Relaxed structures from a DFT study of the aqueous cleavage of the Si-Cl bond of SiCl2(OH)-Cl by F⁻; 3 further explicit waters

They can include metastable forms and fragments. Learned potentials proposed many of the starting structures.

The reactants' complex (3 Cl, 1 F, 7 H, 4 O and 1 Si atoms, charge -1, singlet), relaxed in B3LYP-D4 in a continuum of water:
16
pbc="F F F"
O -1.654 0.487 0.159
Si -1.19 1.935 0.549
Cl -2.254 3.425 -0.421
Cl -1.418 2.283 2.575
Cl 0.805 2.293 0.115
F -1.271 -0.617 -1.887
O 1.985 -1.477 0.737
O 1.397 -1.059 -1.918
O -0.634 -1.601 1.75
H -1.455 -0.101 -0.96
H 2.396 -0.672 1.084
H 1.817 -1.285 -0.219
H 1.812 -0.26 -2.276
H 0.43 -0.88 -1.955
H -1.063 -0.886 1.235
H 0.297 -1.586 1.432

The products' complex (3 Cl, 1 F, 7 H, 4 O and 1 Si atoms, charge -1, singlet), relaxed in B3LYP-D4 in a continuum of water:
16
pbc="F F F"
O 0.856 -0.277 -1.32
Si 1.815 0.125 -0.013
Cl 2.053 2.306 -1.033
Cl 3.893 -0.131 -0.151
Cl -3.693 0.043 -2.18
F 1.579 -1.368 0.674
O -1.563 -1.138 -0.603
O -1.447 -0.059 1.712
O 1.167 0.898 1.306
H 0.776 0.426 -1.985
H -1.596 -0.737 0.35
H -2.312 -0.699 -1.176
H -1.476 -0.699 2.441
H -0.532 0.305 1.718
H -0.671 -0.862 -0.977
H 1.152 1.865 1.236

An intermediate (3 Cl, 1 F, 7 H, 4 O and 1 Si atoms, charge -1, singlet), relaxed in B3LYP-D4 in a continuum of water:
16
pbc="F F F"
O -0.912 -0.935 2.873
Si -0.15 0.239 1.989
Cl -2.093 1.356 1.831
Cl 0.779 1.817 3.042
Cl 1.834 -1.033 2.152
F 0.333 -0.122 -3.339
O -1.393 1.243 -1.633
O 1.719 -0.789 -1.475
O 0.067 0.206 0.36
H -0.308 -1.646 3.141
H -0.912 0.787 -2.354
H -2.305 0.919 -1.689
H 1.194 -0.5 -0.678
H 1.805 -1.753 -1.403
H 0.934 -0.436 -2.573
H -0.591 0.648 -0.245

An intermediate (3 Cl, 1 F, 7 H, 4 O and 1 Si atoms, charge -1, singlet), relaxed in B3LYP-D4 in a continuum of water:
16
pbc="F F F"
O -0.299 0.559 0.711
Si 0.327 1.129 2.112
Cl 0.463 3.185 1.203
Cl 2.407 1.079 2.454
Cl 0.077 -0.896 3.143
F -0.59 1.762 3.298
O -0.95 -1.93 0.044
O -0.041 -1.561 -2.514
O 0.539 1.043 -1.87
H 0.235 1.013 -0.933
H -0.406 -2.598 0.488
H -0.63 -1.905 -0.893
H 0.15 -0.597 -2.393
H -0.752 -1.599 -3.172
H -0.527 -0.411 0.612
H -0.004 1.727 -2.291

An intermediate (3 Cl, 1 F, 7 H, 4 O and 1 Si atoms, charge -1, singlet), relaxed in B3LYP-D4 in a continuum of water:
16
pbc="F F F"
O 1.011 0.44 1.21
Si 0.397 -1.058 1.39
Cl 1.345 -2.732 0.505
Cl 1.509 -1.354 3.295
Cl -1.462 -1.358 2.36
F 0.492 2.011 -0.75
O -0.609 -0.953 -0.211
O 0.772 -0.088 -2.241
O -1.968 1.256 -0.448
H 0.785 1.032 0.425
H -0.04 -0.788 -1.036
H -1.274 -0.185 -0.227
H 1.701 -0.36 -2.281
H 0.768 0.802 -1.785
H -1.085 1.71 -0.571
H -2.342 1.624 0.366

An intermediate (3 Cl, 1 F, 7 H, 4 O and 1 Si atoms, charge -1, singlet), relaxed in B3LYP-D4 in a continuum of water:
16
pbc="F F F"
O 1.24 0.4 0.772
Si 0.999 -1.27 -0.086
Cl 0.769 -0.193 -2.044
Cl 1.255 -2.261 1.98
Cl 0.871 -3.28 -1.078
F 2.661 -1.265 -0.252
O -2.453 0.752 -0.549
O -0.518 2.276 0.577
O -0.681 -1.138 0.185
H 0.54 1.141 0.663
H -2.507 0.822 -1.514
H -1.835 -0.004 -0.376
H 2.119 0.792 0.641
H -0.209 2.983 -0.011
H -1.288 1.857 0.109
H -0.961 -1.611 0.983

A reactant or product on its own (2 Cl, 1 F, 1 H, 1 O and 1 Si atoms, singlet), relaxed in B3LYP-D4 in a continuum of water:
6
pbc="F F F"
O -0.64 1.091 -0.421
Si 0.239 -0.099 0.206
F 1.265 0.607 1.198
Cl -0.861 -1.42 1.299
Cl 1.322 -1.115 -1.189
H -1.324 0.935 -1.092
